Relaxed structures: C2/m CuAl(11-2) on P6/mmm HfB2(10-11)

1 cell of CuAl(11-2) on 4 of HfB2(10-11), with [1-10] along [1-210]; the film is strained by +3.3% and −0.6% in the plane and −0.9% along its normal. The learned potential PET-MAD placed the film on the substrate, for up to three pairs of terminations. DFT then relaxed up to 6 Å on each side of the interface, with the rest of the substrate held and the rest of the film rigid, and the same atoms of each slab alone.

The interface (25 Al, 48 B, 25 Cu and 24 Hf atoms), relaxed in r2SCAN+rVV10:
122
Lattice="-6.2656 0 0 0 -8.8179 0 0 0 38.4" pbc="T T F"
B -6.264 -6.543 7.272
B -3.131 -6.543 7.272
B -4.697 -2.134 7.272
B -1.564 -2.134 7.272
Hf -4.698 -8.393 7.529
Hf -1.565 -8.393 7.529
Hf -6.265 -3.984 7.529
Hf -3.132 -3.984 7.529
B -4.697 -5.916 7.752
B -1.565 -5.916 7.752
B -6.264 -1.507 7.752
B -3.131 -1.507 7.752
B -4.699 -4.773 9.282
B -1.566 -4.773 9.282
B -3.133 -0.364 9.282
B 0 -0.364 9.282
Hf -3.133 -6.69 9.668
Hf -0.001 -6.69 9.668
Hf -4.7 -2.281 9.668
Hf -1.567 -2.281 9.668
B -4.7 -8.605 9.968
B -1.567 -8.605 9.968
B -3.133 -4.196 9.968
B -0.001 -4.196 9.968
B -4.699 -7.491 11.418
B -1.566 -7.491 11.418
B -3.132 -3.082 11.418
B 0 -3.082 11.418
Hf -4.699 -5.002 11.769
Hf -1.566 -5.002 11.769
Hf -3.133 -0.593 11.769
Hf 0 -0.593 11.769
B -3.133 -6.935 12.118
B 0 -6.935 12.118
B -4.699 -2.526 12.118
B -1.566 -2.526 12.118
B -3.133 -5.822 13.543
B 0 -5.822 13.543
B -4.699 -1.413 13.543
B -1.566 -1.413 13.543
Hf -4.697 -7.741 13.903
Hf -1.566 -7.743 13.898
Hf -6.264 -3.335 13.899
Hf -3.135 -3.333 13.9
B -4.699 -5.254 14.25
B -1.567 -5.254 14.246
B 0 -0.844 14.248
B -3.134 -0.845 14.251
B -3.135 -8.555 15.704
B 0.001 -8.556 15.691
B -4.697 -4.146 15.703
B -1.565 -4.144 15.682
Hf -6.259 -6.068 16.035
Hf -3.134 -6.066 16.038
Hf -4.696 -1.656 16.043
Hf -1.57 -1.657 16.036
B -4.695 -7.989 16.396
B -1.571 -7.991 16.392
B -6.257 -3.576 16.387
B -3.139 -3.581 16.393
B -4.699 -6.862 17.835
B -1.566 -6.875 17.791
B -3.143 -2.455 17.824
B -0.001 -2.468 17.817
Hf -6.265 -8.765 18.128
Hf -1.545 -4.354 18.092
Hf -3.156 -8.791 18.221
Hf -4.696 -4.37 18.219
B -3.12 -6.298 18.497
B -0.005 -6.298 18.508
B -4.722 -1.89 18.524
B -1.561 -1.885 18.487
Al -1.61 -7.176 20.036
Al -0.118 -2.784 20.134
Al -3.115 -2.471 20.101
Al -4.69 -7.06 20.154
Cu -2.781 -5.083 20.204
Cu -1.348 -0.734 20.341
Cu -5.042 -0.755 20.408
Cu -0.229 -5.233 20.463
Al -4.477 -4.338 21.445
Cu -3.215 -0.164 21.725
Cu -1.215 -7.816 22.399
Al -1.97 -5.276 22.475
Al -1.194 -1.49 22.64
Cu -0.008 -3.732 22.832
Al -5.708 -6.292 22.875
Cu -5.276 -8.788 23.069
Al -4.085 -2.16 23.107
Al -3.201 -7.4 23.692
Cu -4.047 -4.74 23.803
Cu -2.009 -3.279 24.201
Cu -6.185 -1.898 24.741
Al -0.673 -8.151 24.836
Al -6.227 -4.452 25.219
Cu -4.848 -6.635 25.335
Al -4.44 -0.424 25.491
Cu -4.035 -3.034 25.642
Al -2.656 -5.215 25.761
Al -1.92 -1.558 26.137
Cu -2.699 -7.769 26.184
Cu -0.647 -6.351 26.708
Cu -4.865 -4.904 27.244
Al -5.674 -2.281 27.316
Al -4.907 -7.465 27.723
Cu -3.558 -0.852 27.815
Al -3.192 -3.394 28.025
Cu -2.7 -6.019 28.106
Al -1.344 -8.211 28.244
Al -0.641 -4.531 28.532
Cu -1.381 -1.948 28.637
Cu -5.568 -0.62 29.278
Cu -3.565 -7.924 29.742
Al -4.354 -5.368 29.767
Cu -2.293 -3.926 30.277
Al -3.387 -1.562 30.326
Al -1.964 -6.402 30.619
Cu -1.417 -0.119 30.575
Al -5.788 -7.405 30.678
Al -0.316 -2.389 30.859
Cu -0.128 -4.926 30.97
Cu -4.483 -3.457 31.243

The strained slab of C2/m CuAl(11-2) alone (25 Al and 25 Cu atoms), relaxed in r2SCAN+rVV10:
50
Lattice="-6.2656 0 0 0 -8.8179 0 0 0 25.6" pbc="T T F"
Cu -2.447 -4.614 7.153
Al -0.556 -3.193 7.395
Al -2.665 -7.018 7.499
Al -3.093 -2.27 7.477
Cu -1.135 -0.602 7.555
Cu -0.4 -5.766 7.807
Al -5.345 -7.908 7.868
Al -4.56 -4.521 8.21
Cu -5.305 -1.633 8.365
Cu -3.288 -0.203 8.815
Cu -1.211 -7.697 9.446
Al -1.987 -4.985 9.567
Al -1.256 -1.419 9.853
Cu -6.149 -3.575 9.964
Al -5.749 -6.177 10.122
Cu -5.307 -8.755 10.327
Al -3.978 -2.151 10.397
Al -3.21 -7.293 10.768
Cu -4.008 -4.7 10.852
Cu -1.974 -3.238 11.428
Cu -6.191 -1.83 11.931
Al -0.722 -8.052 11.985
Al -6.231 -4.378 12.372
Cu -4.852 -6.562 12.489
Al -4.444 -0.35 12.645
Cu -4.039 -2.96 12.796
Al -2.66 -5.142 12.915
Cu -2.702 -7.696 13.337
Al -1.924 -1.485 13.291
Cu -0.651 -6.278 13.862
Cu -4.869 -4.831 14.398
Al -5.677 -2.207 14.469
Al -4.911 -7.391 14.876
Cu -3.561 -0.778 14.968
Al -3.196 -3.321 15.178
Cu -2.704 -5.945 15.26
Al -1.347 -8.137 15.397
Al -0.644 -4.458 15.685
Cu -1.385 -1.875 15.79
Cu -5.572 -0.546 16.432
Cu -3.569 -7.85 16.896
Al -4.357 -5.294 16.921
Cu -2.296 -3.852 17.431
Al -3.391 -1.489 17.48
Cu -1.421 -0.045 17.728
Al -5.792 -7.331 17.831
Al -1.968 -6.329 17.773
Al -0.32 -2.315 18.013
Cu -0.131 -4.853 18.123
Cu -4.487 -3.383 18.396

The interface (25 Al, 48 B, 25 Cu and 24 Hf atoms), relaxed in r2SCAN+rVV10:
122
Lattice="-6.2656 0 0 0 -8.8179 0 0 0 38.4" pbc="T T F"
B -6.264 -6.543 7.301
B -3.131 -6.543 7.301
B -4.697 -2.134 7.301
B -1.564 -2.134 7.301
Hf -4.698 -8.393 7.558
Hf -1.565 -8.393 7.558
Hf -6.265 -3.984 7.558
Hf -3.132 -3.984 7.558
B -4.697 -5.916 7.781
B -1.565 -5.916 7.781
B -6.264 -1.507 7.781
B -3.131 -1.507 7.781
B -4.699 -4.773 9.311
B -1.566 -4.773 9.311
B -3.133 -0.364 9.311
B 0 -0.364 9.311
Hf -3.133 -6.69 9.697
Hf -0.001 -6.69 9.697
Hf -4.7 -2.281 9.697
Hf -1.567 -2.281 9.697
B -4.7 -8.605 9.996
B -1.567 -8.605 9.996
B -3.133 -4.196 9.996
B -0.001 -4.196 9.996
B -4.699 -7.491 11.447
B -1.566 -7.491 11.447
B -3.132 -3.082 11.447
B 0 -3.082 11.447
Hf -4.699 -5.002 11.798
Hf -1.566 -5.002 11.798
Hf -3.133 -0.593 11.798
Hf 0 -0.593 11.798
B -3.133 -6.935 12.146
B 0 -6.935 12.146
B -4.699 -2.526 12.146
B -1.566 -2.526 12.146
B -3.133 -5.822 13.572
B 0 -5.822 13.572
B -4.699 -1.413 13.572
B -1.566 -1.413 13.572
Hf -4.7 -7.747 13.926
Hf -1.567 -7.747 13.921
Hf -6.264 -3.339 13.928
Hf -3.134 -3.335 13.933
B -4.701 -5.253 14.279
B -1.565 -5.252 14.278
B -3.134 -0.847 14.278
B 0 -0.847 14.272
B -3.133 -8.556 15.727
B -0.002 -8.557 15.712
B -4.701 -4.146 15.73
B -1.565 -4.147 15.745
Hf -3.129 -6.063 16.048
Hf -0.009 -6.061 16.061
Hf -4.704 -1.658 16.083
Hf -1.567 -1.655 16.059
B -4.698 -7.99 16.401
B -1.572 -7.987 16.417
B -6.265 -3.581 16.443
B -3.132 -3.58 16.428
B -4.69 -6.849 17.775
B -3.133 -2.433 17.818
B -1.582 -6.865 17.858
B -0.005 -2.458 17.888
Hf -6.264 -8.755 18.142
Hf -3.126 -8.791 18.245
Hf -4.691 -4.381 18.214
Hf -1.589 -4.351 18.267
B -3.141 -6.277 18.469
B -0.028 -6.273 18.516
B -4.714 -1.865 18.536
B -1.564 -1.869 18.458
Al -4.76 -7.04 19.91
Cu -3.202 -2.497 19.931
Al -1.573 -7.182 20.171
Cu -5.665 -2.847 20.28
Cu -1.124 -0.975 20.301
Cu -6.264 -5.237 20.449
Cu -4.909 -0.544 20.559
Al -3.833 -4.704 21.073
Al -1.521 -3.357 21.356
Al -2.814 -0.764 21.814
Cu -3.568 -7.18 21.875
Cu -1.627 -5.676 22.233
Al -0.172 -1.388 22.61
Cu -5.843 -4.144 22.724
Al -5.807 -6.702 23.06
Al -4.052 -2.697 23.367
Cu -4.492 -0.097 23.354
Cu -3.65 -5.254 23.605
Al -2.22 -7.49 23.822
Al -1.489 -3.804 24.154
Cu -2.266 -1.253 24.195
Cu -0.25 -8.607 24.707
Cu -4.491 -7.166 25.281
Al -5.269 -4.562 25.325
Al -4.537 -0.905 25.701
Cu -3.158 -3.088 25.818
Al -2.751 -5.694 25.974
Cu -2.345 -8.305 26.125
Al -0.967 -1.669 26.244
Al -0.211 -6.816 26.607
Cu -1 -4.218 26.661
Cu -5.221 -2.806 27.145
Cu -3.168 -1.329 27.744
Al -3.999 -7.591 27.813
Cu -1.872 -6.099 28.247
Al -3.205 -3.883 28.215
Al -1.373 -8.694 28.427
Cu -1.035 -2.465 28.618
Al -5.921 -4.599 28.757
Cu -5.995 -7.105 29.177
Al -5.035 -1.606 29.321
Cu -3.878 -5.887 29.747
Cu -1.871 -4.43 30.227
Al -2.577 -1.577 30.394
Al -4.302 -8.165 30.64
Al -1.792 -6.983 30.699
Cu -0.402 -0.353 30.654
Al -4.112 -3.748 30.985
Cu -6.032 -5.381 31.077
Al -0.301 -2.845 31.198

The strained slab of C2/m CuAl(11-2) alone (25 Al and 25 Cu atoms), relaxed in r2SCAN+rVV10:
50
Lattice="-6.2656 0 0 0 -8.8179 0 0 0 25.6" pbc="T T F"
Cu -5.034 -3.872 6.912
Cu -2.885 -2.575 7.468
Cu -0.844 -1.207 7.903
Al -0.877 -3.757 8.031
Al -1.43 -7.492 8.138
Al -5.248 -8.497 8.228
Cu -5.745 -5.926 8.228
Cu -4.955 -2.154 8.626
Al -3.61 -4.567 8.65
Al -2.859 -0.745 9.107
Cu -3.625 -7.02 9.164
Cu -1.57 -5.547 9.686
Cu -5.809 -4.145 10.217
Al -0.336 -1.561 10.332
Al -5.815 -6.704 10.614
Cu -4.515 -0.079 10.796
Al -4.033 -2.683 10.887
Cu -3.625 -5.256 11.1
Al -2.279 -7.464 11.195
Al -1.504 -3.805 11.604
Cu -2.326 -1.19 11.655
Cu -0.288 -8.557 12.207
Cu -4.509 -7.138 12.743
Al -5.287 -4.534 12.787
Al -4.555 -0.876 13.163
Cu -3.176 -3.06 13.28
Al -2.768 -5.666 13.435
Cu -2.363 -8.276 13.587
Al -0.984 -1.64 13.705
Al -0.228 -6.787 14.068
Cu -1.017 -4.189 14.123
Cu -5.238 -2.778 14.607
Cu -3.185 -1.301 15.206
Al -4.016 -7.563 15.274
Cu -1.889 -6.071 15.708
Al -3.223 -3.855 15.676
Al -1.39 -8.666 15.889
Cu -1.052 -2.437 16.079
Al -5.939 -4.571 16.218
Cu -6.013 -7.076 16.638
Al -5.052 -1.578 16.782
Cu -3.896 -5.859 17.208
Cu -1.889 -4.402 17.689
Al -2.595 -1.549 17.856
Al -4.319 -8.137 18.102
Cu -0.42 -0.325 18.115
Al -1.81 -6.955 18.16
Al -4.13 -3.72 18.447
Cu -6.05 -5.353 18.538
Al -0.319 -2.817 18.659

The interface (25 Al, 48 B, 25 Cu and 24 Hf atoms), relaxed in r2SCAN+rVV10:
122
Lattice="-6.2656 0 0 0 -8.8179 0 0 0 38.4" pbc="T T F"
B -6.264 -6.543 7.278
B -3.131 -6.543 7.278
B -4.697 -2.134 7.278
B -1.564 -2.134 7.278
Hf -4.698 -8.393 7.535
Hf -1.565 -8.393 7.535
Hf -6.265 -3.984 7.535
Hf -3.132 -3.984 7.535
B -4.697 -5.916 7.758
B -1.565 -5.916 7.758
B -6.264 -1.507 7.758
B -3.131 -1.507 7.758
B -4.699 -4.773 9.288
B -1.566 -4.773 9.288
B -3.133 -0.364 9.288
B 0 -0.364 9.288
Hf -3.133 -6.69 9.674
Hf -0.001 -6.69 9.674
Hf -4.7 -2.281 9.674
Hf -1.567 -2.281 9.674
B -4.7 -8.605 9.974
B -1.567 -8.605 9.974
B -3.133 -4.196 9.974
B -0.001 -4.196 9.974
B -4.699 -7.491 11.424
B -1.566 -7.491 11.424
B -3.132 -3.082 11.424
B 0 -3.082 11.424
Hf -4.699 -5.002 11.775
Hf -1.566 -5.002 11.775
Hf -3.133 -0.593 11.775
Hf 0 -0.593 11.775
B -3.133 -6.935 12.124
B 0 -6.935 12.124
B -4.699 -2.526 12.124
B -1.566 -2.526 12.124
B -3.133 -5.822 13.549
B 0 -5.822 13.549
B -4.699 -1.413 13.549
B -1.566 -1.413 13.549
Hf -4.697 -7.743 13.911
Hf -1.565 -7.748 13.908
Hf -3.132 -3.338 13.901
Hf 0 -3.338 13.9
B -1.566 -5.256 14.249
B -4.699 -5.256 14.256
B -3.13 -0.845 14.256
B -0.003 -0.844 14.257
B -3.133 -8.561 15.713
B -0.001 -8.562 15.719
B -4.7 -4.146 15.709
B -1.564 -4.147 15.682
Hf -6.259 -6.068 16.039
Hf -3.133 -6.069 16.048
Hf -4.694 -1.655 16.022
Hf -1.56 -1.66 16.049
B -4.7 -7.988 16.403
B -1.57 -8 16.425
B -6.261 -3.569 16.395
B -3.138 -3.583 16.388
B -4.704 -6.844 17.802
B -3.143 -2.45 17.793
B -1.56 -6.878 17.852
B -6.264 -2.466 17.884
Hf -1.552 -4.372 18.08
Hf -6.259 -8.78 18.223
Hf -3.17 -8.804 18.203
Hf -4.719 -4.353 18.24
B -4.702 -1.866 18.407
B -0.002 -6.281 18.478
B -3.111 -6.246 18.469
B -1.575 -1.9 18.524
Cu -4.51 -6.76 19.918
Al -3.416 -2.342 20.109
Al -2.045 -7.226 20.232
Cu -2.784 -4.867 20.297
Cu -1.488 -0.815 20.43
Al -0.801 -3.171 20.459
Cu -0.294 -5.545 20.55
Al -5.847 -8.198 21.119
Al -4.667 -4.316 21.529
Cu -5.529 -1.763 21.585
Cu -3.525 -0.203 21.788
Cu -1.498 -7.752 22.641
Al -2.188 -5.186 22.632
Al -1.511 -1.453 22.889
Al -5.94 -6.234 23.116
Cu -0.165 -3.677 23.08
Cu -5.519 -8.794 23.464
Al -4.176 -2.158 23.536
Al -3.451 -7.371 23.918
Cu -4.24 -4.745 23.998
Cu -2.198 -3.286 24.479
Al -0.937 -8.092 25.11
Cu -0.159 -1.878 25.066
Al -0.205 -4.434 25.485
Cu -5.092 -6.618 25.602
Al -4.684 -0.406 25.758
Cu -4.279 -3.017 25.909
Al -2.9 -5.198 26.028
Cu -2.938 -7.751 26.446
Al -2.164 -1.541 26.404
Cu -0.892 -6.343 26.97
Cu -5.102 -4.889 27.509
Al -5.909 -2.272 27.608
Al -5.149 -7.434 27.997
Cu -3.808 -0.821 28.051
Al -3.394 -3.393 28.252
Cu -2.977 -6.004 28.403
Al -1.605 -8.175 28.528
Al -0.895 -4.567 28.76
Cu -1.642 -1.905 28.915
Cu -5.822 -0.572 29.563
Cu -3.81 -7.944 30.011
Al -4.574 -5.081 30.113
Al -3.763 -1.657 30.495
Cu -2.459 -3.821 30.552
Al -0.156 -2.612 30.8
Cu -1.702 -0.183 30.827
Al -6.036 -7.319 30.889
Al -2.278 -6.378 30.918
Cu -0.392 -4.979 31.214

The strained slab of C2/m CuAl(11-2) alone (25 Al and 25 Cu atoms), relaxed in r2SCAN+rVV10:
50
Lattice="-6.2656 0 0 0 -8.8179 0 0 0 25.6" pbc="T T F"
Cu -4.592 -6.191 7.176
Cu -2.688 -4.718 7.432
Al -2.484 -7.258 7.498
Al -0.852 -3.227 7.726
Al -3.329 -2.234 7.672
Cu -1.416 -0.719 7.826
Al -5.724 -8.076 8.077
Cu -0.532 -5.717 8.095
Al -4.752 -4.265 8.621
Cu -5.53 -1.712 8.663
Cu -3.522 -0.197 9.107
Cu -1.459 -7.691 9.771
Al -2.2 -5.095 9.847
Al -1.491 -1.421 10.168
Cu -0.142 -3.603 10.311
Al -5.919 -6.221 10.38
Cu -5.535 -8.782 10.587
Al -4.187 -2.156 10.7
Al -3.429 -7.34 11.101
Cu -4.22 -4.718 11.159
Cu -2.195 -3.267 11.723
Al -0.924 -8.06 12.296
Cu -0.146 -1.846 12.252
Al -0.192 -4.403 12.672
Cu -5.078 -6.586 12.788
Al -4.67 -0.375 12.944
Cu -4.265 -2.985 13.095
Al -2.887 -5.167 13.214
Cu -2.925 -7.72 13.632
Al -2.151 -1.509 13.59
Cu -0.879 -6.311 14.156
Cu -5.088 -4.857 14.695
Al -5.895 -2.241 14.794
Al -5.135 -7.402 15.183
Cu -3.794 -0.79 15.237
Al -3.38 -3.362 15.438
Cu -2.963 -5.972 15.589
Al -1.592 -8.143 15.714
Al -0.881 -4.536 15.946
Cu -1.629 -1.873 16.101
Cu -5.808 -0.54 16.749
Cu -3.796 -7.912 17.197
Al -4.561 -5.05 17.299
Cu -2.446 -3.789 17.738
Al -3.749 -1.625 17.681
Al -0.142 -2.581 17.986
Cu -1.689 -0.151 18.013
Al -6.023 -7.288 18.075
Al -2.264 -6.347 18.104
Cu -0.378 -4.948 18.4
